Relaxed structures from a DFT study of S on C's site at the triple Shockley stacking fault (5,3) on (0001) in SiC (P63mc); 4H polytype

They can include metastable forms, forms that only their symmetry keeps from distorting, and reference structures, such as a clean host or a free molecule. Many lattices were held, and may come from another functional. Learned potentials proposed many of the starting structures, and made any amorphous part.

A periodic cell with the fault and a point defect at one site (143 C, 1 S and 144 Si atoms), relaxed in r2SCAN:
288
Lattice="9.2277 -5.3276 0 0 10.6552 0 -1.538 -0.8879 30.1988" pbc="T T T"
Si 4.615 -2.664 0.003
Si 7.691 -2.664 0.004
Si 0.002 0 0.004
Si 3.078 0 0.004
Si 6.154 0 0.003
Si 1.54 2.664 0.003
Si 4.616 2.664 0.003
Si 7.692 2.663 0.003
Si 0.002 5.327 0.003
Si 3.078 5.327 0.003
Si 6.153 5.327 0.004
Si 1.54 7.991 0.004
C 4.617 -2.663 1.895
C 7.693 -2.663 1.896
C 0.003 0.001 1.896
C 3.08 0.001 1.896
C 6.155 0.001 1.895
C 1.542 2.665 1.896
C 4.618 2.665 1.895
C 7.693 2.664 1.896
C 0.004 5.328 1.895
C 3.079 5.328 1.895
C 6.155 5.329 1.896
C 1.541 7.992 1.896
Si 6.155 -3.55 2.517
Si 1.542 -0.887 2.517
Si 4.618 -0.887 2.518
Si 7.693 -0.887 2.517
Si 0.004 1.777 2.517
Si 3.08 1.777 2.517
Si 6.155 1.776 2.517
Si 1.542 4.441 2.518
Si 4.617 4.441 2.517
Si 7.693 4.44 2.517
Si 0.004 7.104 2.517
Si 3.08 7.104 2.517
C 6.155 -3.549 4.403
C 1.544 -0.887 4.404
C 4.62 -0.886 4.404
C 7.693 -0.885 4.403
C 0.005 1.779 4.404
C 3.082 1.778 4.403
C 6.156 1.776 4.403
C 1.544 4.443 4.404
C 4.617 4.442 4.403
C 7.693 4.441 4.404
C 0.005 7.104 4.403
C 3.081 7.104 4.403
Si 7.693 -4.436 5.03
Si 3.085 -1.777 5.029
Si 6.158 -1.774 5.036
Si 1.545 0.891 5.029
Si 4.619 0.889 5.036
Si 7.694 0.89 5.036
Si 0.005 3.559 5.029
Si 3.081 3.554 5.036
Si 6.152 3.551 5.029
Si 1.544 6.218 5.036
Si 4.619 6.217 5.035
Si 0.005 8.879 5.03
C 7.693 -4.435 6.923
C 3.091 -1.779 6.919
C 6.16 -1.774 6.929
C 1.546 0.892 6.922
C 4.619 0.89 6.929
C 7.695 0.891 6.928
C 6.148 3.548 6.92
C 0.006 3.565 6.919
C 3.081 3.554 6.929
C 1.545 6.22 6.929
C 4.62 6.217 6.928
C 0.006 8.879 6.923
Si 1.559 -0.893 7.52
Si 0.007 1.795 7.52
Si 7.681 4.433 7.52
Si 6.154 -3.548 7.554
Si 4.623 -0.886 7.555
Si 7.694 -0.882 7.556
Si 3.084 1.78 7.554
Si 6.157 1.775 7.555
Si 1.545 4.445 7.555
Si 4.617 4.443 7.556
Si 0.005 7.102 7.554
Si 3.084 7.103 7.556
C 6.153 -3.548 9.444
C 1.564 -0.896 9.418
C 4.62 -0.886 9.441
C 7.695 -0.886 9.443
C 0.007 1.801 9.418
C 3.085 1.78 9.443
C 6.158 1.777 9.443
C 1.544 4.443 9.441
C 4.619 4.443 9.443
C 7.676 4.43 9.417
C 0.005 7.101 9.444
C 3.082 7.105 9.443
Si 0.004 0.001 9.786
Si 4.614 -2.656 10.076
Si 7.681 -2.656 10.069
Si 3.097 0.009 10.065
Si 6.155 0 10.071
Si 1.557 2.676 10.065
Si 4.625 2.669 10.078
Si 7.695 2.653 10.067
Si 0.008 5.322 10.076
Si 3.079 5.328 10.071
Si 6.147 5.336 10.067
Si 1.542 7.978 10.069
C 4.611 -2.659 11.963
C 7.679 -2.634 11.96
S 0.006 0.002 11.97
C 3.114 -0.003 11.959
C 6.155 0 11.959
C 7.672 2.637 11.961
C 1.555 2.696 11.959
C 4.623 2.668 11.962
C 0.004 5.321 11.963
C 3.079 5.328 11.959
C 6.121 5.324 11.961
C 1.56 7.966 11.96
Si 3.081 -1.781 12.604
Si 6.132 -1.756 12.599
Si 4.649 0.902 12.6
Si 7.685 0.854 12.606
Si 6.144 3.546 12.604
Si -0.001 3.556 12.604
Si 3.106 3.573 12.6
Si 1.547 6.187 12.599
Si 4.584 6.226 12.605
Si 7.446 -4.296 12.695
Si 1.79 1.032 12.699
Si 0.003 8.594 12.696
C 7.675 -4.434 14.515
C 3.076 -1.777 14.484
C 6.146 -1.774 14.486
C 1.551 0.894 14.515
C 4.619 0.888 14.486
C 7.688 0.88 14.487
C 6.151 3.55 14.484
C 0 3.551 14.484
C 3.079 3.554 14.486
C 1.538 6.208 14.486
C 4.608 6.216 14.487
C -0.002 8.862 14.515
Si 6.122 -3.541 15.137
Si 1.548 -0.894 15.119
Si 4.612 -0.886 15.12
Si 7.685 -0.891 15.114
Si 0.001 1.786 15.118
Si 3.097 1.787 15.137
Si 6.156 1.771 15.115
Si 1.539 4.435 15.12
Si 4.613 4.444 15.115
Si 7.676 4.43 15.125
Si -0.004 7.07 15.137
Si 3.073 7.099 15.114
C 6.143 -3.552 17.011
C 1.534 -0.892 16.999
C 4.609 -0.891 17.002
C 7.685 -0.894 17
C -0.004 1.772 16.999
C 3.078 1.776 17.011
C 6.149 1.773 17
C 1.534 4.434 17.002
C 4.611 4.437 17
C 7.685 4.436 17.001
C -0.004 7.094 17.011
C 3.07 7.1 17
Si 4.604 -2.664 17.634
Si 7.684 -2.667 17.634
Si -0.005 -0.004 17.628
Si 3.074 -0.004 17.632
Si 6.147 -0.004 17.63
Si 1.535 2.662 17.632
Si 4.615 2.663 17.637
Si 7.685 2.659 17.632
Si -0.004 5.317 17.634
Si 3.071 5.323 17.63
Si 6.146 5.324 17.632
Si 1.534 7.986 17.634
C 4.607 -2.668 19.525
C 7.685 -2.669 19.524
C -0.005 -0.005 19.521
C 3.07 -0.005 19.523
C 6.147 -0.005 19.523
C 1.533 2.658 19.523
C 4.611 2.66 19.526
C 7.685 2.659 19.523
C -0.005 5.321 19.525
C 3.071 5.323 19.523
C 6.147 5.323 19.523
C 1.533 7.987 19.524
Si 6.146 -3.556 20.147
Si 1.533 -0.892 20.146
Si 4.609 -0.892 20.147
Si 7.685 -0.893 20.147
Si -0.005 1.771 20.146
Si 3.072 1.771 20.147
Si 6.148 1.771 20.148
Si 1.534 4.434 20.147
Si 4.609 4.436 20.148
Si 7.685 4.435 20.146
Si -0.005 7.098 20.147
Si 3.07 7.099 20.147
C 6.148 -3.556 22.033
C 1.534 -0.892 22.033
C 4.61 -0.892 22.033
C 7.686 -0.892 22.033
C -0.003 1.771 22.033
C 3.072 1.772 22.033
C 6.149 1.771 22.034
C 1.535 4.435 22.033
C 4.61 4.436 22.034
C 7.686 4.436 22.032
C -0.004 7.099 22.033
C 3.072 7.099 22.033
Si 7.686 -4.444 22.657
Si 3.072 -1.78 22.657
Si 6.148 -1.78 22.657
Si 1.535 0.884 22.658
Si 4.611 0.884 22.657
Si 7.687 0.884 22.658
Si -0.003 3.548 22.657
Si 3.073 3.548 22.657
Si 6.149 3.548 22.657
Si 1.534 6.211 22.658
Si 4.61 6.212 22.658
Si -0.003 8.875 22.657
C 7.688 -4.443 24.543
C 3.073 -1.779 24.544
C 6.149 -1.779 24.544
C 1.536 0.885 24.544
C 4.612 0.885 24.544
C 7.688 0.885 24.544
C -0.002 3.549 24.543
C 3.074 3.549 24.544
C 6.15 3.549 24.544
C 1.536 6.213 24.544
C 4.612 6.213 24.544
C -0.002 8.876 24.543
Si 4.612 -2.666 25.173
Si 7.688 -2.666 25.172
Si -0.002 -0.003 25.173
Si 3.074 -0.003 25.172
Si 6.15 -0.003 25.173
Si 1.536 2.661 25.173
Si 4.612 2.661 25.173
Si 7.688 2.661 25.173
Si -0.002 5.325 25.173
Si 3.074 5.325 25.173
Si 6.15 5.325 25.172
Si 1.536 7.989 25.173
C 4.613 -2.665 27.065
C 7.689 -2.665 27.065
C 0 -0.002 27.065
C 3.076 -0.001 27.065
C 6.152 -0.002 27.065
C 1.538 2.662 27.065
C 4.614 2.662 27.065
C 7.689 2.662 27.065
C 0 5.326 27.065
C 3.076 5.326 27.065
C 6.152 5.326 27.065
C 1.538 7.99 27.065
Si 7.69 -4.441 27.687
Si 3.076 -1.777 27.687
Si 6.152 -1.777 27.687
Si 1.538 0.887 27.687
Si 4.614 0.887 27.687
Si 7.69 0.886 27.687
Si 0 3.55 27.687
Si 3.076 3.55 27.687
Si 6.152 3.55 27.687
Si 1.538 6.214 27.687
Si 4.614 6.214 27.687
Si 0 8.878 27.687
C 7.691 -4.44 29.573
C 3.077 -1.776 29.573
C 6.153 -1.776 29.573
C 1.54 0.888 29.573
C 4.615 0.888 29.573
C 7.691 0.887 29.573
C 0.002 3.551 29.573
C 3.077 3.551 29.573
C 6.153 3.551 29.573
C 1.539 6.215 29.573
C 4.615 6.215 29.573
C 0.001 8.879 29.573

A periodic cell with the fault and a point defect at one site (143 C, 1 S and 144 Si atoms), relaxed in r2SCAN:
288
Lattice="9.2277 -5.3276 0 0 10.6552 0 -1.538 -0.8879 30.1988" pbc="T T T"
Si 7.744 -2.604 0.033
Si 9.204 -0.076 0.033
Si 6.145 0.006 0.002
Si 7.724 2.661 0.013
Si 3.082 5.334 0.004
Si 9.226 5.32 0.003
Si 6.184 5.362 0.012
Si 1.525 7.948 0.012
Si 4.634 7.964 0.012
Si 3.074 -0.239 0.085
Si 4.819 2.786 0.085
Si 0.993 2.98 0.198
C 4.611 -2.665 1.91
C 7.671 -2.665 1.929
C 0 0.005 1.906
C 3.074 -0.018 1.925
C 6.146 0.005 1.903
C 4.629 2.676 1.926
C 7.69 2.668 1.91
C -0.008 5.346 1.928
C 3.072 5.327 1.906
C 6.152 5.334 1.91
C 1.533 7.989 1.91
C 1.513 2.679 1.955
Si 6.145 -3.549 2.546
Si 1.52 -0.896 2.547
Si 4.626 -0.896 2.548
Si 7.69 -0.887 2.539
Si 3.067 1.782 2.522
Si 6.166 1.771 2.548
Si 7.688 4.444 2.533
Si 4.613 4.46 2.546
Si -0.005 7.11 2.546
Si 3.072 7.104 2.534
Si -0.023 1.777 2.565
Si 1.525 4.46 2.565
C 6.144 -3.552 4.434
C 1.534 -0.887 4.427
C 4.614 -0.888 4.428
C 7.685 -0.884 4.428
C -0.009 1.774 4.442
C 3.076 1.777 4.413
C 6.152 1.777 4.428
C 4.612 4.444 4.427
C 7.687 4.443 4.423
C 1.536 4.45 4.442
C -0.002 7.112 4.434
C 3.073 7.105 4.423
Si 7.681 -4.44 5.065
Si 3.073 -1.776 5.056
Si 6.151 -1.776 5.061
Si 1.535 0.89 5.056
Si 4.612 0.89 5.054
Si 7.69 0.89 5.061
Si -0.005 3.556 5.061
Si 3.074 3.554 5.056
Si 6.151 3.555 5.056
Si 1.535 6.225 5.065
Si 4.609 6.219 5.062
Si -0.005 8.883 5.062
C 3.073 -1.774 6.947
C 1.537 0.891 6.946
C 4.611 0.89 6.945
C 3.073 3.552 6.946
C 6.149 3.554 6.947
C 7.684 -4.439 6.953
C 6.148 -1.775 6.95
C 7.687 0.89 6.95
C -0.004 3.554 6.951
C 1.535 6.221 6.953
C 4.608 6.217 6.951
C -0.004 8.884 6.951
Si 6.147 -3.551 7.574
Si 1.535 -0.885 7.572
Si 4.611 -0.886 7.572
Si 7.686 -0.886 7.574
Si -0.003 1.777 7.572
Si 3.074 1.777 7.571
Si 6.149 1.778 7.571
Si 1.535 4.442 7.572
Si 4.61 4.441 7.572
Si 7.686 4.442 7.575
Si -0.004 7.107 7.574
Si 3.072 7.106 7.575
C 6.148 -3.55 9.458
C 1.535 -0.886 9.457
C 4.611 -0.887 9.457
C 7.687 -0.887 9.458
C -0.003 1.777 9.457
C 3.073 1.777 9.456
C 6.149 1.777 9.456
C 1.535 4.441 9.457
C 4.611 4.441 9.457
C 7.686 4.441 9.458
C -0.003 7.106 9.458
C 3.073 7.106 9.458
Si 4.611 -2.662 10.083
Si 7.687 -2.663 10.082
Si -0.003 0.001 10.082
Si 3.073 0.001 10.082
Si 6.149 0.002 10.082
Si 1.536 2.665 10.082
Si 4.611 2.665 10.082
Si 7.686 2.665 10.083
Si -0.003 5.329 10.082
Si 3.073 5.329 10.082
Si 6.149 5.329 10.083
Si 1.535 7.993 10.083
C 4.612 -2.662 11.968
C 7.688 -2.662 11.968
C -0.002 0.001 11.968
C 3.074 0.001 11.968
C 6.15 0.001 11.968
C 1.536 2.665 11.967
C 4.612 2.665 11.967
C 7.687 2.665 11.968
C -0.002 5.329 11.968
C 3.074 5.329 11.968
C 6.15 5.329 11.968
C 1.536 7.993 11.968
Si 7.688 -4.438 12.592
Si 3.074 -1.775 12.592
Si 6.15 -1.775 12.593
Si 1.536 0.889 12.592
Si 4.612 0.889 12.592
Si 7.688 0.889 12.592
Si -0.001 3.553 12.592
Si 3.074 3.553 12.592
Si 6.15 3.553 12.592
Si 1.536 6.217 12.592
Si 4.612 6.217 12.593
Si -0.002 8.881 12.593
C 7.689 -4.439 14.478
C 3.075 -1.775 14.478
C 6.151 -1.775 14.478
C 1.537 0.889 14.478
C 4.613 0.889 14.478
C 7.688 0.889 14.478
C -0.001 3.553 14.478
C 3.075 3.553 14.478
C 6.151 3.553 14.478
C 1.537 6.217 14.478
C 4.613 6.217 14.478
C -0.001 8.881 14.478
Si 6.151 -3.551 15.102
Si 1.537 -0.887 15.102
Si 4.613 -0.887 15.102
Si 7.689 -0.887 15.102
Si -0.001 1.777 15.102
Si 3.075 1.777 15.102
Si 6.151 1.777 15.102
Si 1.537 4.441 15.102
Si 4.613 4.441 15.102
Si 7.689 4.441 15.102
Si -0.001 7.104 15.102
Si 3.075 7.104 15.102
C 6.152 -3.551 16.987
C 1.538 -0.887 16.987
C 4.614 -0.887 16.987
C 7.69 -0.887 16.987
C 0 1.777 16.987
C 3.076 1.776 16.987
C 6.152 1.776 16.987
C 1.538 4.44 16.987
C 4.614 4.44 16.987
C 7.69 4.44 16.987
C 0 7.104 16.987
C 3.076 7.104 16.987
Si 4.614 -2.663 17.616
Si 7.69 -2.663 17.616
Si 0 0 17.616
Si 3.076 0 17.616
Si 6.152 0 17.616
Si 1.538 2.664 17.616
Si 4.614 2.664 17.616
Si 7.69 2.664 17.616
Si 0 5.328 17.616
Si 3.076 5.328 17.616
Si 6.152 5.328 17.616
Si 1.538 7.992 17.616
C 4.614 -2.664 19.507
C 7.69 -2.664 19.507
C 0 0 19.507
C 3.076 -0.001 19.507
C 6.152 0 19.506
C 1.538 2.664 19.507
C 4.615 2.664 19.506
C 7.691 2.664 19.506
C 0 5.327 19.507
C 3.077 5.327 19.506
C 6.153 5.328 19.507
C 1.538 7.99 19.506
Si 6.152 -3.552 20.13
Si 1.538 -0.889 20.128
Si 4.615 -0.889 20.13
Si 7.69 -0.888 20.13
Si 0 1.776 20.129
Si 3.077 1.776 20.128
Si 6.153 1.776 20.128
Si 1.539 4.439 20.129
Si 4.616 4.439 20.128
Si 7.69 4.439 20.13
Si 0.001 7.102 20.129
Si 3.076 7.102 20.128
C 6.151 -3.552 22.014
C 1.539 -0.891 22.014
C 4.615 -0.889 22.015
C 7.689 -0.888 22.014
C 0 1.775 22.015
C 3.078 1.776 22.014
C 6.154 1.776 22.013
C 1.539 4.438 22.015
C 4.617 4.439 22.013
C 7.691 4.438 22.015
C 0.002 7.1 22.013
C 3.077 7.101 22.012
Si 7.688 -4.439 22.638
Si 3.077 -1.781 22.636
Si 6.153 -1.777 22.643
Si 1.54 0.886 22.632
Si 4.619 0.889 22.636
Si 7.691 0.888 22.639
Si -0.001 3.553 22.638
Si 3.081 3.553 22.637
Si 6.154 3.55 22.642
Si 1.54 6.214 22.642
Si 4.614 6.214 22.639
Si 0.001 8.874 22.637
C 7.686 -4.44 24.522
C 3.079 -1.785 24.52
C 6.154 -1.777 24.53
C 1.543 0.885 24.524
C 4.623 0.89 24.521
C 7.693 0.888 24.523
C 6.155 3.549 24.528
C -0.002 3.555 24.522
C 3.085 3.555 24.521
C 1.542 6.214 24.528
C 4.615 6.213 24.523
C 0.001 8.87 24.522
Si -0.011 -0.012 25.128
Si 3.098 -0.013 25.129
Si 1.543 2.68 25.128
Si 4.618 -2.671 25.16
Si 7.691 -2.664 25.165
Si 6.16 0.001 25.16
Si 4.619 2.664 25.161
Si 7.69 2.659 25.164
Si 0.001 5.333 25.16
Si 3.08 5.33 25.164
Si 6.148 5.325 25.16
Si 1.541 7.987 25.161
C 4.614 -2.671 27.047
C -0.007 -0.015 27.021
C 3.104 -0.015 27.027
C 6.159 0.005 27.047
C 1.548 2.679 27.021
C 0.002 5.333 27.047
C 6.149 5.324 27.047
C 7.692 -2.664 27.059
C 4.621 2.664 27.056
C 7.693 2.659 27.059
C 3.082 5.328 27.059
C 1.542 7.987 27.057
Si 1.547 0.883 27.418
Si 7.683 -4.449 27.675
Si 3.084 -1.792 27.679
Si 6.138 -1.767 27.681
Si 4.632 0.891 27.679
Si 7.694 0.881 27.697
Si 0.005 3.564 27.675
Si 3.089 3.557 27.68
Si 6.162 3.556 27.691
Si 1.54 6.206 27.691
Si 4.623 6.217 27.696
Si 0.002 8.866 27.681
C 7.649 -4.5 29.527
C 6.099 -1.744 29.539
C 0.032 3.618 29.526
C 3.085 -1.802 29.573
S 1.477 0.922 29.584
C 4.642 0.895 29.572
C 7.686 0.866 29.582
C 6.156 3.544 29.58
C 3.103 3.583 29.574
C 1.547 6.216 29.579
C 4.633 6.231 29.581
C -0.012 8.841 29.574

A periodic cell with the fault and a point defect at one site (143 C, 1 S and 144 Si atoms), relaxed in r2SCAN:
288
Lattice="9.2277 -5.3276 0 0 10.6552 0 -1.538 -0.8879 30.1988" pbc="T T T"
Si 7.666 -2.652 0.016
Si 6.16 -0.001 0.013
Si 9.206 0.018 0.018
Si 7.717 2.674 0.018
Si 3.079 5.336 0.013
Si 6.174 5.346 0.018
Si 9.224 5.326 0.013
Si 1.536 7.965 0.016
Si 4.618 7.964 0.018
Si 3.075 -0.293 0.109
Si 1.284 2.809 0.109
Si 4.879 2.817 0.108
C 4.617 -2.667 1.91
C 7.686 -2.663 1.908
C 0.003 0.002 1.907
C 3.077 -0.021 1.933
C 6.151 0.002 1.906
C 1.52 2.675 1.933
C 4.634 2.676 1.93
C 7.696 2.664 1.91
C -0.001 5.332 1.91
C 3.077 5.326 1.906
C 6.155 5.333 1.91
C 1.537 7.988 1.908
Si 6.153 -3.55 2.549
Si 7.691 -0.888 2.542
Si 3.078 1.777 2.537
Si 7.691 4.44 2.543
Si 0.002 7.104 2.549
Si 3.077 7.105 2.542
Si 1.522 -0.901 2.559
Si 4.632 -0.9 2.56
Si -0.019 1.769 2.559
Si 6.173 1.769 2.559
Si 1.537 4.462 2.56
Si 4.618 4.461 2.559
C 6.154 -3.551 4.428
C 1.537 -0.889 4.429
C 4.62 -0.889 4.43
C 7.692 -0.887 4.422
C -0.001 1.776 4.429
C 3.079 1.777 4.413
C 6.158 1.776 4.429
C 1.54 4.445 4.43
C 4.617 4.445 4.429
C 7.692 4.441 4.422
C 0.002 7.105 4.428
C 3.078 7.105 4.422
Si 7.69 -4.44 5.068
Si 3.079 -1.777 5.065
Si 6.158 -1.776 5.068
Si 1.539 0.889 5.063
Si 4.618 0.889 5.063
Si 7.695 0.887 5.068
Si 0.001 3.554 5.065
Si 3.079 3.555 5.063
Si 6.156 3.554 5.065
Si 1.541 6.221 5.068
Si 4.616 6.221 5.068
Si -0.001 8.879 5.068
C 7.693 -4.438 6.949
C 3.079 -1.775 6.947
C 6.157 -1.774 6.949
C 1.542 0.89 6.945
C 4.617 0.891 6.945
C 7.693 0.889 6.949
C 0.003 3.554 6.947
C 3.08 3.553 6.945
C 6.155 3.554 6.946
C 1.542 6.219 6.949
C 4.617 6.218 6.949
C 0.003 8.882 6.949
Si 6.154 -3.551 7.582
Si 1.542 -0.886 7.58
Si 4.616 -0.887 7.579
Si 7.694 -0.886 7.582
Si 0.004 1.778 7.58
Si 3.078 1.777 7.579
Si 6.156 1.778 7.58
Si 1.54 4.441 7.58
Si 4.618 4.442 7.58
Si 7.692 4.441 7.582
Si 0.002 7.105 7.582
Si 3.08 7.106 7.582
C 6.153 -3.551 9.457
C 1.54 -0.887 9.457
C 4.615 -0.887 9.455
C 7.692 -0.887 9.459
C 0.002 1.777 9.457
C 3.077 1.776 9.455
C 6.153 1.777 9.457
C 1.539 4.44 9.455
C 4.615 4.44 9.457
C 7.691 4.44 9.457
C 0.001 7.104 9.457
C 3.078 7.105 9.459
Si 4.617 -2.662 10.087
Si 7.69 -2.664 10.09
Si 0 0 10.089
Si 3.079 0.002 10.086
Si 6.151 -0.001 10.089
Si 1.541 2.666 10.086
Si 4.613 2.663 10.089
Si 7.693 2.666 10.087
Si 0.004 5.329 10.087
Si 3.075 5.327 10.089
Si 6.155 5.329 10.087
Si 1.537 7.991 10.09
C 4.614 -2.664 11.968
C 7.69 -2.664 11.968
C 0 0 11.968
C 3.076 0 11.968
C 6.152 0 11.968
C 1.538 2.664 11.968
C 4.614 2.664 11.968
C 7.69 2.664 11.968
C 0.001 5.328 11.968
C 3.076 5.328 11.968
C 6.152 5.328 11.968
C 1.538 7.992 11.968
Si 7.692 -4.439 12.593
Si 3.074 -1.777 12.596
Si 6.154 -1.775 12.592
Si 1.536 0.887 12.596
Si 4.615 0.889 12.592
Si 7.688 0.887 12.596
Si -0.002 3.551 12.596
Si 3.078 3.553 12.592
Si 6.15 3.55 12.596
Si 1.54 6.216 12.592
Si 4.612 6.214 12.596
Si 0.002 8.88 12.593
C 7.687 -4.441 14.479
C 3.074 -1.777 14.479
C 6.149 -1.777 14.479
C 1.536 0.887 14.478
C 4.611 0.886 14.478
C 7.688 0.887 14.478
C -0.002 3.551 14.479
C 3.073 3.55 14.478
C 6.15 3.551 14.478
C 1.535 6.214 14.479
C 4.612 6.214 14.478
C -0.002 8.878 14.479
Si 6.148 -3.554 15.103
Si 1.537 -0.888 15.098
Si 4.61 -0.89 15.103
Si 7.689 -0.888 15.098
Si -0.001 1.775 15.098
Si 3.072 1.774 15.103
Si 6.151 1.775 15.098
Si 1.534 4.437 15.103
Si 4.613 4.439 15.098
Si 7.686 4.438 15.103
Si -0.004 7.101 15.103
Si 3.075 7.103 15.098
C 6.148 -3.554 16.989
C 1.534 -0.89 16.988
C 4.61 -0.89 16.989
C 7.686 -0.89 16.987
C -0.004 1.774 16.988
C 3.072 1.774 16.989
C 6.148 1.774 16.987
C 1.534 4.438 16.989
C 4.61 4.437 16.987
C 7.686 4.438 16.989
C -0.004 7.101 16.989
C 3.072 7.101 16.987
Si 4.609 -2.666 17.612
Si 7.685 -2.666 17.614
Si -0.004 -0.003 17.614
Si 3.072 -0.003 17.613
Si 6.147 -0.002 17.614
Si 1.533 2.661 17.613
Si 4.609 2.661 17.614
Si 7.685 2.661 17.612
Si -0.004 5.325 17.612
Si 3.072 5.325 17.614
Si 6.148 5.325 17.612
Si 1.533 7.989 17.614
C 4.605 -2.668 19.507
C 7.682 -2.668 19.508
C -0.007 -0.004 19.509
C 3.068 -0.005 19.508
C 6.144 -0.004 19.508
C 1.53 2.66 19.508
C 4.607 2.66 19.508
C 7.682 2.66 19.507
C -0.008 5.323 19.507
C 3.069 5.323 19.508
C 6.144 5.323 19.507
C 1.531 7.987 19.508
Si 6.144 -3.555 20.125
Si 1.53 -0.893 20.125
Si 4.608 -0.892 20.126
Si 7.681 -0.892 20.126
Si -0.008 1.772 20.125
Si 3.069 1.772 20.125
Si 6.145 1.772 20.126
Si 1.531 4.436 20.126
Si 4.607 4.436 20.126
Si 7.683 4.436 20.126
Si -0.007 7.099 20.125
Si 3.068 7.098 20.126
C 6.144 -3.554 22.015
C 1.532 -0.892 22.018
C 4.608 -0.891 22.017
C 7.682 -0.89 22.016
C -0.007 1.773 22.018
C 3.071 1.773 22.017
C 6.148 1.774 22.016
C 1.532 4.437 22.017
C 4.61 4.437 22.016
C 7.684 4.437 22.017
C -0.006 7.098 22.015
C 3.07 7.098 22.016
Si 7.679 -4.442 22.629
Si 3.073 -1.782 22.632
Si 6.144 -1.78 22.635
Si 1.534 0.886 22.629
Si 4.61 0.885 22.629
Si 7.686 0.886 22.636
Si 6.148 3.55 22.638
Si -0.007 3.552 22.632
Si 3.072 3.55 22.629
Si 1.53 6.211 22.635
Si 4.61 6.213 22.636
Si -0.008 8.871 22.629
C 7.679 -4.438 24.524
C 3.074 -1.786 24.525
C 6.149 -1.778 24.531
C 1.534 0.886 24.534
C 4.618 0.889 24.524
C 7.686 0.886 24.529
C -0.01 3.555 24.525
C 3.079 3.555 24.524
C 6.149 3.55 24.532
C 1.535 6.214 24.531
C 4.61 6.214 24.529
C -0.004 8.87 24.524
Si -0.022 -0.013 25.121
Si 3.093 -0.014 25.116
Si 1.534 2.686 25.116
Si 4.614 -2.67 25.153
Si 7.686 -2.663 25.156
Si 6.156 -0.001 25.156
Si 4.616 2.665 25.156
Si 7.683 2.658 25.153
Si -0.005 5.33 25.153
Si 3.077 5.332 25.156
Si 6.144 5.325 25.153
Si 1.537 7.988 25.156
C -0.019 -0.011 27.03
C 3.1 -0.01 27.027
C 1.541 2.69 27.027
C 4.617 -2.665 27.055
C 7.69 -2.661 27.059
C 6.157 0.002 27.056
C 4.62 2.667 27.059
C 7.692 2.662 27.055
C 0 5.331 27.055
C 3.08 5.331 27.056
C 6.151 5.33 27.055
C 1.54 7.99 27.06
Si 1.541 0.889 27.364
Si 7.677 -4.436 27.674
Si 3.082 -1.787 27.673
Si 6.145 -1.77 27.684
Si 4.629 0.892 27.673
Si 7.692 0.889 27.678
Si -0.007 3.563 27.673
Si 3.087 3.563 27.673
Si 6.163 3.559 27.684
Si 1.539 6.207 27.684
Si 4.616 6.217 27.678
Si -0.003 8.867 27.674
C 7.656 -4.444 29.569
C 3.099 -1.802 29.569
C 6.149 -1.771 29.575
S 1.543 0.89 29.561
C 4.653 0.883 29.568
C 7.692 0.889 29.571
C -0.011 3.584 29.569
C 3.091 3.588 29.568
C 6.159 3.556 29.576
C 1.54 6.211 29.575
C 4.616 6.217 29.571
C -0.02 8.853 29.569
